Relaxed structures from a DFT study of the Σ87 (11 -7 2)[11-2] symmetric tilt grain boundary in bcc Mo

They can include metastable forms and reference structures, such as a clean host or a free molecule. Learned potentials proposed many of the starting structures, and made any amorphous part.

One form of the boundary (Mo104), relaxed in r2SCAN:
104
Lattice="7.7178 0 0 3.8589 8.4837 0 0 0 25.4298" pbc="T T T"
Mo 8.026 7.817 0.008
Mo 6.749 0.218 0.243
Mo 1.608 1.096 0.494
Mo 4.167 1.974 0.711
Mo 6.794 2.863 0.955
Mo 9.322 3.738 1.256
Mo 4.164 4.622 1.446
Mo 6.732 5.477 1.684
Mo 9.275 6.332 1.9
Mo 4.171 7.246 2.113
Mo 6.706 8.128 2.422
Mo 5.432 0.517 2.575
Mo 8.118 1.393 2.939
Mo 2.972 2.25 3.086
Mo 5.597 3.093 3.169
Mo 8.039 4.056 3.788
Mo 2.832 4.927 3.898
Mo 5.278 5.86 4.158
Mo 7.843 6.699 4.206
Mo 10.519 7.636 4.259
Mo 2.055 2.457 5.425
Mo 4.731 3.394 5.372
Mo 7.207 1.618 5.472
Mo 4.761 0.685 5.733
Mo 6.11 8.298 5.842
Mo 8.761 6.492 6.545
Mo 3.668 7.335 6.461
Mo 6.188 5.634 6.692
Mo 3.503 4.759 7.055
Mo 8.635 3.886 7.209
Mo 6.1 3.004 7.517
Mo 3.486 2.09 7.73
Mo 0.943 1.235 7.947
Mo 6.093 0.38 8.184
Mo 7.392 7.98 8.374
Mo 4.864 7.104 8.675
Mo 9.955 6.216 8.919
Mo 7.396 5.338 9.137
Mo 4.82 4.46 9.388
Mo 2.237 3.575 9.622
Mo 7.394 2.71 9.859
Mo 4.808 1.823 10.097
Mo 2.238 0.948 10.343
Mo 7.39 0.074 10.58
Mo 8.681 7.681 10.806
Mo 6.119 6.801 11.052
Mo 3.528 5.924 11.293
Mo 8.684 5.045 11.539
Mo 6.116 4.168 11.766
Mo 3.55 3.294 12.003
Mo 8.698 2.419 12.248
Mo 6.112 1.532 12.486
Mo 3.551 0.667 12.723
Mo 4.827 8.266 12.958
Mo 9.969 7.388 13.209
Mo 7.41 6.51 13.426
Mo 4.783 5.621 13.67
Mo 2.255 4.745 13.971
Mo 7.413 3.862 14.161
Mo 4.845 3.007 14.399
Mo 2.302 2.152 14.615
Mo 7.406 1.238 14.828
Mo 4.871 0.356 15.137
Mo 6.144 7.966 15.29
Mo 3.459 7.091 15.654
Mo 8.604 6.234 15.801
Mo 5.979 5.39 15.884
Mo 3.538 4.428 16.503
Mo 8.745 3.557 16.613
Mo 3.734 1.785 16.921
Mo 6.299 2.624 16.873
Mo 1.057 0.848 16.973
Mo 6.846 5.09 18.087
Mo 9.522 6.027 18.14
Mo 4.369 6.865 18.187
Mo 6.815 7.798 18.448
Mo 5.467 0.186 18.557
Mo 7.909 1.149 19.176
Mo 2.816 1.992 19.26
Mo 5.388 2.849 19.407
Mo 8.074 3.725 19.77
Mo 2.942 4.597 19.924
Mo 5.477 5.479 20.232
Mo 8.09 6.394 20.445
Mo 10.633 7.248 20.662
Mo 5.483 8.103 20.899
Mo 4.185 0.503 21.089
Mo 6.713 1.379 21.39
Mo 1.622 2.268 21.634
Mo 4.18 3.146 21.852
Mo 6.757 4.024 22.103
Mo 9.34 4.909 22.337
Mo 4.183 5.774 22.574
Mo 6.768 6.661 22.812
Mo 9.338 7.535 23.057
Mo 4.187 8.41 23.295
Mo 2.896 0.803 23.521
Mo 5.457 1.682 23.767
Mo 8.049 2.56 24.008
Mo 2.893 3.439 24.254
Mo 5.46 4.316 24.481
Mo 8.027 5.19 24.718
Mo 2.879 6.065 24.963
Mo 5.464 6.951 25.201

One form of the boundary (Mo106), relaxed in r2SCAN:
106
Lattice="7.7178 0 0 3.8589 8.4837 0 0 0 25.8518" pbc="T T T"
Mo 6.845 0.118 0.238
Mo 1.703 0.982 0.478
Mo 4.272 1.865 0.714
Mo 6.847 2.737 0.927
Mo 1.743 3.611 1.148
Mo 4.27 4.515 1.458
Mo 6.812 5.403 1.653
Mo 9.367 6.253 1.875
Mo 4.227 7.158 2.111
Mo 6.784 8.032 2.404
Mo 5.513 0.431 2.622
Mo 8.188 1.212 2.957
Mo 3.05 2.119 3.15
Mo 5.646 3.021 3.259
Mo 8.27 3.82 3.34
Mo 2.948 4.857 3.85
Mo 5.313 5.906 4.129
Mo 7.874 6.681 4.275
Mo 10.511 7.527 4.343
Mo 7.269 4.345 5.425
Mo 7.193 1.65 5.529
Mo 1.987 2.545 5.522
Mo 4.602 3.436 5.485
Mo 4.691 0.765 5.803
Mo 6.039 8.381 5.926
Mo 3.554 7.475 6.624
Mo 8.673 6.633 6.739
Mo 6.001 5.806 6.993
Mo 3.417 4.87 7.206
Mo 8.598 3.966 7.523
Mo 5.979 3.053 7.718
Mo 3.401 2.175 7.887
Mo 0.865 1.331 8.118
Mo 6.007 0.497 8.345
Mo 7.312 8.097 8.543
Mo 4.756 7.216 8.856
Mo 9.864 6.318 9.118
Mo 7.297 5.445 9.355
Mo 4.716 4.557 9.576
Mo 2.166 3.679 9.822
Mo 7.289 2.801 10.056
Mo 4.713 1.918 10.293
Mo 2.147 1.048 10.532
Mo 7.296 0.178 10.764
Mo 8.592 7.79 10.993
Mo 6.024 6.915 11.236
Mo 3.442 6.038 11.486
Mo 8.576 5.148 11.733
Mo 6.018 4.269 11.96
Mo 3.453 3.396 12.186
Mo 8.6 2.514 12.433
Mo 6.021 1.639 12.685
Mo 3.449 0.757 12.917
Mo 4.732 8.366 13.164
Mo 9.874 7.502 13.404
Mo 7.304 6.619 13.64
Mo 4.73 5.747 13.853
Mo 9.834 4.873 14.074
Mo 7.307 3.969 14.384
Mo 4.764 3.081 14.579
Mo 2.21 2.23 14.801
Mo 7.35 1.326 15.037
Mo 4.793 0.452 15.33
Mo 6.064 8.052 15.547
Mo 3.388 7.272 15.883
Mo 8.527 6.365 16.076
Mo 5.931 5.462 16.185
Mo 3.307 4.664 16.266
Mo 8.629 3.626 16.776
Mo 6.263 2.578 17.055
Mo 3.702 1.803 17.2
Mo 1.066 0.957 17.269
Mo 4.308 4.138 18.351
Mo 6.974 5.047 18.411
Mo 9.589 5.939 18.448
Mo 4.384 6.834 18.455
Mo 6.885 7.718 18.729
Mo 5.538 0.103 18.852
Mo 8.022 1.009 19.549
Mo 2.904 1.851 19.665
Mo 5.576 2.678 19.919
Mo 8.159 3.613 20.132
Mo 2.978 4.518 20.448
Mo 5.598 5.431 20.644
Mo 8.176 6.309 20.813
Mo 10.712 7.152 21.044
Mo 5.57 7.987 21.271
Mo 4.264 0.386 21.469
Mo 6.821 1.268 21.782
Mo 1.712 2.166 22.044
Mo 4.28 3.039 22.281
Mo 6.86 3.927 22.502
Mo 9.411 4.805 22.747
Mo 4.287 5.683 22.982
Mo 6.864 6.566 23.219
Mo 9.43 7.436 23.457
Mo 4.28 8.306 23.69
Mo 2.985 0.693 23.919
Mo 5.553 1.568 24.162
Mo 8.135 2.445 24.412
Mo 3 3.336 24.659
Mo 5.559 4.215 24.885
Mo 8.124 5.087 25.112
Mo 2.976 5.97 25.359
Mo 5.556 6.845 25.611
Mo 8.128 7.727 25.843

One form of the boundary (Mo106), relaxed in r2SCAN:
106
Lattice="7.7178 0 0 3.8589 8.4837 0 0 0 25.8345" pbc="T T T"
Mo 4.612 8.292 0.006
Mo 3.329 0.684 0.256
Mo 5.899 1.555 0.482
Mo 8.474 2.433 0.732
Mo 3.332 3.315 0.991
Mo 5.905 4.193 1.213
Mo 8.468 5.072 1.44
Mo 3.316 5.957 1.675
Mo 5.91 6.837 1.926
Mo 8.477 7.714 2.193
Mo 7.18 0.109 2.405
Mo 2.036 0.971 2.65
Mo 4.601 1.84 2.894
Mo 7.179 2.72 3.12
Mo 2.048 3.588 3.349
Mo 4.597 4.464 3.585
Mo 7.177 5.372 3.812
Mo 9.746 6.247 4.053
Mo 4.628 7.141 4.246
Mo 7.205 8.029 4.649
Mo 5.887 0.429 4.842
Mo 0.756 1.249 5.101
Mo 3.286 2.083 5.321
Mo 5.88 2.982 5.455
Mo 8.501 3.894 5.626
Mo 3.302 4.811 5.921
Mo 5.857 5.785 6.109
Mo 8.576 6.62 6.463
Mo 3.547 7.422 6.489
Mo 4.568 0.78 7.537
Mo 7.108 1.664 7.677
Mo 1.933 2.581 7.68
Mo 4.546 3.449 7.664
Mo 7.191 4.401 7.674
Mo 5.805 8.388 8.029
Mo 10.668 7.562 8.794
Mo 8.118 6.681 8.978
Mo 5.569 5.847 9.123
Mo 3.074 4.912 9.313
Mo 8.318 3.934 9.764
Mo 5.699 3.065 9.9
Mo 3.122 2.19 10.023
Mo 8.275 1.322 10.237
Mo 5.646 0.504 10.527
Mo 6.939 8.121 10.747
Mo 4.383 7.239 11.007
Mo 9.509 6.322 11.304
Mo 6.926 5.463 11.535
Mo 4.374 4.579 11.723
Mo 1.839 3.689 11.994
Mo 6.952 2.814 12.233
Mo 4.379 1.935 12.459
Mo 1.817 1.063 12.681
Mo 6.965 0.192 12.923
Mo 8.247 7.8 13.173
Mo 5.677 6.929 13.399
Mo 3.102 6.05 13.649
Mo 8.245 5.169 13.908
Mo 5.672 4.291 14.131
Mo 3.109 3.412 14.357
Mo 8.26 2.527 14.593
Mo 5.667 1.647 14.843
Mo 3.1 0.77 15.11
Mo 4.396 8.375 15.323
Mo 9.541 7.513 15.567
Mo 6.976 6.644 15.811
Mo 4.397 5.764 16.037
Mo 9.529 4.896 16.266
Mo 6.979 4.019 16.502
Mo 4.4 3.112 16.729
Mo 1.831 2.237 16.97
Mo 6.949 1.342 17.163
Mo 4.372 0.455 17.567
Mo 5.69 8.055 17.759
Mo 10.821 7.234 18.018
Mo 8.29 6.401 18.238
Mo 5.697 5.502 18.372
Mo 3.076 4.589 18.544
Mo 8.275 3.673 18.838
Mo 5.719 2.699 19.026
Mo 8.029 1.062 19.406
Mo 3.001 1.863 19.38
Mo 7.008 7.704 20.454
Mo 4.386 4.082 20.591
Mo 7.03 5.035 20.582
Mo 9.643 5.902 20.597
Mo 4.468 6.819 20.594
Mo 5.771 0.096 20.946
Mo 0.908 0.922 21.712
Mo 3.459 1.803 21.895
Mo 6.008 2.637 22.04
Mo 8.502 3.572 22.23
Mo 3.258 4.549 22.681
Mo 5.878 5.419 22.818
Mo 8.454 6.294 22.941
Mo 3.301 7.162 23.155
Mo 5.931 7.98 23.444
Mo 4.638 0.363 23.665
Mo 7.194 1.244 23.924
Mo 2.068 2.161 24.222
Mo 4.651 3.021 24.453
Mo 7.203 3.905 24.64
Mo 9.737 4.795 24.911
Mo 4.624 5.67 25.151
Mo 7.198 6.548 25.376
Mo 9.76 7.42 25.598

One form of the boundary (Mo212), relaxed in r2SCAN:
212
Lattice="11.5767 8.4837 0 -3.8589 8.4837 0 0 0 25.8732" pbc="T T T"
Mo -2.249 9.555 0.198
Mo 5.456 9.594 0.173
Mo 0.316 10.444 0.427
Mo 8.03 10.462 0.42
Mo -0.958 2.834 0.638
Mo 2.903 11.367 0.685
Mo 1.661 3.71 0.862
Mo 5.466 12.25 0.984
Mo 4.174 4.626 1.189
Mo 8.037 13.111 1.183
Mo -0.989 5.491 1.366
Mo 6.731 5.484 1.424
Mo 1.573 6.335 1.595
Mo 5.411 14.819 1.644
Mo 4.13 7.209 1.793
Mo 8.009 15.713 1.867
Mo 6.746 8.132 2.011
Mo -1.011 8.102 2.147
Mo 1.555 8.995 2.321
Mo 9.291 9.019 2.333
Mo 4.134 9.967 2.519
Mo 0.394 1.289 2.672
Mo 2.984 2.211 2.849
Mo 6.807 10.794 2.802
Mo 0.485 3.897 3.045
Mo 1.692 11.611 2.955
Mo 9.437 11.592 2.95
Mo 2.873 4.927 3.635
Mo 4.162 12.571 3.576
Mo 6.68 13.413 3.685
Mo -2.444 5.912 3.882
Mo 5.311 5.857 3.981
Mo 0.095 6.692 4.006
Mo 7.812 6.744 4.02
Mo 2.703 7.608 4.052
Mo 5.352 8.533 4.092
Mo 6.599 16.09 4.064
Mo 2.024 2.502 5.243
Mo -0.436 4.292 5.17
Mo 0.811 11.848 5.199
Mo 8.491 11.849 5.211
Mo -0.477 1.615 5.282
Mo 5.883 10.934 5.257
Mo 3.345 10.154 5.381
Mo 0.891 9.171 5.578
Mo 8.662 9.169 5.628
Mo -1.626 8.329 5.687
Mo 6.274 8.139 6.218
Mo 3.649 7.35 6.313
Mo 7.48 15.853 6.308
Mo 8.773 6.453 6.414
Mo 1.019 6.552 6.461
Mo 6.183 5.53 6.59
Mo -1.655 5.725 6.744
Mo 3.502 4.777 6.93
Mo 7.343 13.237 6.942
Mo 4.778 12.344 7.116
Mo 0.957 3.89 7.252
Mo 2.221 11.471 7.396
Mo 9.918 11.45 7.47
Mo -0.378 10.578 7.619
Mo 7.361 10.577 7.668
Mo 0.943 1.242 7.839
Mo 4.799 9.732 7.897
Mo 2.248 8.869 8.08
Mo 9.962 8.868 8.074
Mo -0.323 8.008 8.279
Mo 7.449 7.952 8.401
Mo -2.886 7.126 8.578
Mo 4.831 7.076 8.625
Mo 2.241 6.221 8.843
Mo 6.105 14.686 8.836
Mo -0.332 5.352 9.09
Mo 3.539 13.797 9.065
Mo 4.817 4.454 9.294
Mo 8.672 12.945 9.317
Mo 6.105 12.067 9.543
Mo 2.252 3.577 9.556
Mo -0.332 2.699 9.796
Mo 3.529 11.189 9.769
Mo 0.952 10.306 10.01
Mo 8.667 10.311 10.05
Mo -1.617 9.436 10.268
Mo 6.097 9.425 10.28
Mo 3.529 8.554 10.506
Mo 11.255 8.567 10.5
Mo 0.967 7.687 10.716
Mo 8.697 7.682 10.747
Mo -1.599 6.815 10.966
Mo 6.111 6.789 10.985
Mo 3.528 5.911 11.234
Mo 7.395 14.421 11.214
Mo 0.962 5.038 11.484
Mo 4.809 13.527 11.452
Mo -1.599 4.171 11.694
Mo 2.251 12.642 11.7
Mo 3.547 3.289 11.931
Mo 7.409 11.784 11.92
Mo 4.839 10.898 12.15
Mo 0.978 2.42 12.19
Mo 2.262 10.026 12.403
Mo 9.977 10.02 12.431
Mo -0.322 9.149 12.643
Mo 7.401 9.142 12.657
Mo -2.887 8.272 12.905
Mo 4.834 8.264 12.882
Mo 2.262 7.374 13.109
Mo 9.967 7.412 13.135
Mo -0.312 6.505 13.357
Mo 7.402 6.523 13.364
Mo 4.815 5.6 13.621
Mo 8.676 14.134 13.575
Mo 6.057 13.257 13.799
Mo 2.252 4.717 13.92
Mo -0.319 3.856 14.12
Mo 3.544 12.341 14.126
Mo 8.707 11.477 14.302
Mo 0.987 11.484 14.361
Mo 6.145 10.632 14.531
Mo 2.307 2.148 14.581
Mo 3.588 9.759 14.73
Mo -0.292 1.254 14.803
Mo 0.972 8.836 14.947
Mo 8.729 8.866 15.084
Mo -1.573 7.948 15.27
Mo 6.163 7.972 15.257
Mo 3.584 7.001 15.455
Mo 7.323 15.679 15.609
Mo 0.91 6.173 15.739
Mo 4.733 14.756 15.785
Mo -1.72 5.376 15.887
Mo 6.026 5.356 15.891
Mo 7.233 13.071 15.981
Mo 3.555 4.396 16.512
Mo 1.038 3.555 16.621
Mo 4.844 12.041 16.571
Mo 10.162 11.055 16.819
Mo 7.623 10.275 16.943
Mo 2.406 11.111 16.918
Mo 1.119 0.878 17.001
Mo 2.366 8.434 17.029
Mo 5.015 9.36 16.989
Mo -0.095 10.224 16.957
Mo -0.773 5.118 18.148
Mo 6.907 5.119 18.135
Mo 8.154 12.676 18.107
Mo 1.835 6.033 18.194
Mo 5.694 14.466 18.179
Mo 8.195 15.353 18.218
Mo 4.373 6.814 18.317
Mo 6.827 7.797 18.515
Mo -0.944 7.799 18.565
Mo 9.344 8.638 18.624
Mo 0.237 1.115 19.245
Mo 1.444 8.829 19.155
Mo 4.069 9.617 19.25
Mo 6.699 10.415 19.398
Mo -1.055 10.514 19.351
Mo 1.535 11.437 19.527
Mo 9.373 11.243 19.681
Mo 0.375 3.73 19.879
Mo 4.215 12.19 19.866
Mo 2.94 4.624 20.053
Mo 6.761 13.078 20.189
Mo 5.497 5.496 20.333
Mo -2.2 5.517 20.407
Mo 0.357 6.39 20.605
Mo 8.095 6.39 20.556
Mo 2.918 7.235 20.834
Mo 6.775 15.725 20.775
Mo -2.244 8.099 21.01
Mo 5.47 8.098 21.017
Mo 8.041 8.959 21.216
Mo 0.269 9.015 21.337
Mo 10.603 9.842 21.515
Mo 2.887 9.892 21.561
Mo 1.613 2.281 21.772
Mo 5.477 10.747 21.78
Mo 4.179 3.17 22.001
Mo 8.05 11.616 22.027
Mo 2.901 12.514 22.231
Mo -0.954 4.023 22.254
Mo 1.613 4.9 22.479
Mo 5.466 13.39 22.493
Mo 4.189 5.778 22.706
Mo 8.05 14.268 22.733
Mo 6.766 6.662 22.947
Mo -0.95 6.656 22.986
Mo 1.621 7.543 23.216
Mo 9.335 7.531 23.205
Mo -3.537 8.401 23.437
Mo 4.189 8.413 23.443
Mo -0.979 9.285 23.684
Mo 6.751 9.28 23.652
Mo 1.607 10.179 23.922
Mo 9.316 10.153 23.903
Mo 0.323 2.547 24.151
Mo 4.19 11.057 24.17
Mo 2.909 3.441 24.389
Mo 6.756 11.929 24.42
Mo 5.467 4.325 24.636
Mo 9.317 12.796 24.63
Mo 0.309 5.183 24.857
Mo 4.171 13.678 24.868
Mo 2.879 6.07 25.087
Mo 6.74 14.548 25.126
Mo 5.456 6.941 25.34
Mo -2.259 6.947 25.367
Mo 0.317 7.825 25.593
Mo 8.04 7.819 25.58
Mo 2.884 8.703 25.819
Mo 10.605 8.696 25.842

The cleaved cell (Mo104), relaxed in r2SCAN:
104
Lattice="7.7178 0 0 3.8589 8.4837 0 0 0 38.4298" pbc="T T F"
Mo 4.792 3.202 6.986
Mo 2.291 2.368 7.219
Mo 7.398 1.479 7.395
Mo 4.849 0.71 7.595
Mo 6.135 8.298 7.816
Mo 3.559 7.422 8.02
Mo 8.703 6.526 8.278
Mo 6.107 5.668 8.482
Mo 3.553 4.764 8.637
Mo 8.69 3.905 8.882
Mo 6.106 3.02 9.122
Mo 3.502 2.12 9.414
Mo 0.939 1.246 9.637
Mo 6.091 0.374 9.884
Mo 7.383 7.969 10.107
Mo 4.803 7.09 10.323
Mo 9.945 6.218 10.558
Mo 7.364 5.341 10.815
Mo 4.794 4.466 11.058
Mo 2.22 3.596 11.293
Mo 7.382 2.722 11.549
Mo 4.813 1.84 11.801
Mo 2.237 0.953 12.033
Mo 7.39 0.074 12.262
Mo 8.681 7.677 12.498
Mo 6.106 6.802 12.739
Mo 3.526 5.93 12.975
Mo 8.682 5.055 13.218
Mo 6.115 4.182 13.452
Mo 3.544 3.305 13.691
Mo 8.69 2.431 13.932
Mo 6.1 1.54 14.169
Mo 3.535 0.675 14.411
Mo 4.813 8.276 14.646
Mo 9.957 7.4 14.893
Mo 7.4 6.52 15.113
Mo 4.769 5.632 15.355
Mo 2.243 4.754 15.649
Mo 7.4 3.871 15.839
Mo 4.834 3.016 16.079
Mo 2.291 2.159 16.297
Mo 7.395 1.246 16.513
Mo 4.862 0.364 16.822
Mo 6.133 7.975 16.978
Mo 3.449 7.094 17.344
Mo 8.592 6.24 17.485
Mo 5.971 5.396 17.57
Mo 3.527 4.437 18.186
Mo 8.74 3.565 18.296
Mo 3.719 1.796 18.606
Mo 6.287 2.632 18.557
Mo 1.045 0.86 18.658
Mo 6.833 5.102 19.772
Mo 9.507 6.038 19.824
Mo 4.358 6.874 19.873
Mo 6.811 7.807 20.134
Mo 5.456 0.195 20.244
Mo 7.901 1.154 20.86
Mo 2.804 1.998 20.945
Mo 5.378 2.852 21.086
Mo 8.062 3.733 21.452
Mo 2.933 4.606 21.608
Mo 5.465 5.488 21.917
Mo 8.079 6.401 22.132
Mo 10.622 7.258 22.35
Mo 5.471 8.113 22.591
Mo 4.173 0.512 22.78
Mo 6.698 1.39 23.075
Mo 1.612 2.279 23.317
Mo 4.168 3.158 23.537
Mo 6.742 4.035 23.784
Mo 9.323 4.917 24.019
Mo 4.171 5.782 24.261
Mo 6.761 6.673 24.497
Mo 9.333 7.546 24.739
Mo 4.185 8.424 24.978
Mo 2.893 0.813 25.212
Mo 5.456 1.688 25.455
Mo 8.035 2.56 25.691
Mo 2.893 3.435 25.932
Mo 5.46 4.316 26.167
Mo 8.026 5.194 26.397
Mo 2.884 6.082 26.629
Mo 5.453 6.964 26.88
Mo 8.009 7.838 27.137
Mo 6.723 0.224 27.372
Mo 1.576 1.099 27.615
Mo 4.156 1.976 27.871
Mo 6.733 2.848 28.106
Mo 9.313 3.727 28.323
Mo 4.162 4.616 28.546
Mo 6.727 5.488 28.793
Mo 9.291 6.362 29.016
Mo 4.176 7.262 29.308
Mo 6.761 8.147 29.548
Mo 5.483 0.522 29.793
Mo 8.036 1.426 29.948
Mo 2.915 2.284 30.152
Mo 5.489 3.181 30.409
Mo 8.064 4.057 30.614
Mo 2.92 4.952 30.835
Mo 5.468 5.721 31.035
Mo 8.079 6.61 31.211
Mo 10.58 7.444 31.444

The cleaved cell (Mo104), relaxed in r2SCAN:
104
Lattice="7.7178 0 0 3.8589 8.4837 0 0 0 38.4298" pbc="T T F"
Mo 6.21 1.88 6.819
Mo 9.971 7.805 7.391
Mo 7.446 6.786 7.607
Mo 4.839 5.919 7.797
Mo 2.326 5.089 8.021
Mo 7.454 4.252 8.143
Mo 4.898 3.309 8.378
Mo 2.281 2.502 8.664
Mo 7.444 1.599 8.854
Mo 4.808 0.692 9.044
Mo 6.125 8.313 9.332
Mo 3.542 7.457 9.549
Mo 8.663 6.539 9.798
Mo 6.081 5.666 10.029
Mo 3.521 4.808 10.312
Mo 8.68 3.903 10.516
Mo 6.11 3.037 10.748
Mo 3.524 2.18 10.97
Mo 0.972 1.274 11.263
Mo 6.099 0.406 11.474
Mo 7.394 8.009 11.705
Mo 4.825 7.138 11.972
Mo 9.981 6.255 12.203
Mo 7.407 5.378 12.433
Mo 4.839 4.505 12.684
Mo 2.262 3.623 12.916
Mo 7.413 2.74 13.152
Mo 4.833 1.87 13.388
Mo 2.257 0.998 13.617
Mo 7.404 0.118 13.878
Mo 8.69 7.727 14.108
Mo 6.114 6.845 14.346
Mo 3.525 5.963 14.586
Mo 8.681 5.088 14.829
Mo 6.113 4.218 15.055
Mo 3.549 3.336 15.294
Mo 8.698 2.464 15.542
Mo 6.116 1.579 15.777
Mo 3.556 0.706 16.012
Mo 4.834 8.307 16.24
Mo 9.973 7.427 16.498
Mo 7.414 6.546 16.729
Mo 4.785 5.659 16.962
Mo 2.263 4.784 17.259
Mo 7.419 3.899 17.457
Mo 4.855 3.042 17.689
Mo 2.306 2.183 17.9
Mo 7.408 1.271 18.121
Mo 4.871 0.393 18.431
Mo 6.143 8 18.584
Mo 3.46 7.13 18.939
Mo 8.605 6.274 19.094
Mo 5.978 5.427 19.188
Mo 3.532 4.46 19.772
Mo 8.748 3.588 19.879
Mo 3.732 1.815 20.207
Mo 6.305 2.638 20.16
Mo 1.07 0.886 20.268
Mo 6.876 5.085 21.375
Mo 9.545 6.022 21.431
Mo 4.391 6.855 21.467
Mo 6.836 7.791 21.725
Mo 5.478 0.173 21.837
Mo 7.917 1.125 22.47
Mo 2.839 1.97 22.562
Mo 5.416 2.833 22.705
Mo 8.093 3.707 23.07
Mo 2.964 4.579 23.215
Mo 5.493 5.467 23.515
Mo 8.108 6.379 23.735
Mo 10.649 7.231 23.95
Mo 5.499 8.082 24.183
Mo 4.201 0.482 24.384
Mo 6.733 1.357 24.684
Mo 1.649 2.246 24.915
Mo 4.215 3.132 25.135
Mo 6.795 4.008 25.394
Mo 9.376 4.886 25.636
Mo 4.218 5.744 25.869
Mo 6.799 6.629 26.093
Mo 9.366 7.502 26.336
Mo 4.21 8.383 26.576
Mo 2.919 0.781 26.799
Mo 5.475 1.664 27.044
Mo 8.04 2.539 27.301
Mo 2.897 3.408 27.545
Mo 5.466 4.283 27.788
Mo 8.047 5.162 28.046
Mo 2.909 6.036 28.273
Mo 5.488 6.911 28.491
Mo 8.052 7.801 28.715
Mo 6.763 0.187 28.962
Mo 1.607 1.062 29.187
Mo 4.212 1.961 29.471
Mo 6.794 2.841 29.719
Mo 9.378 3.702 29.962
Mo 4.216 4.607 30.122
Mo 6.81 5.463 30.318
Mo 9.391 6.362 30.584
Mo 4.245 7.23 30.786
Mo 6.824 8.134 31.002
Mo 5.497 0.415 31.205
Mo 8.112 1.303 31.379
Mo 2.9 2.143 31.611
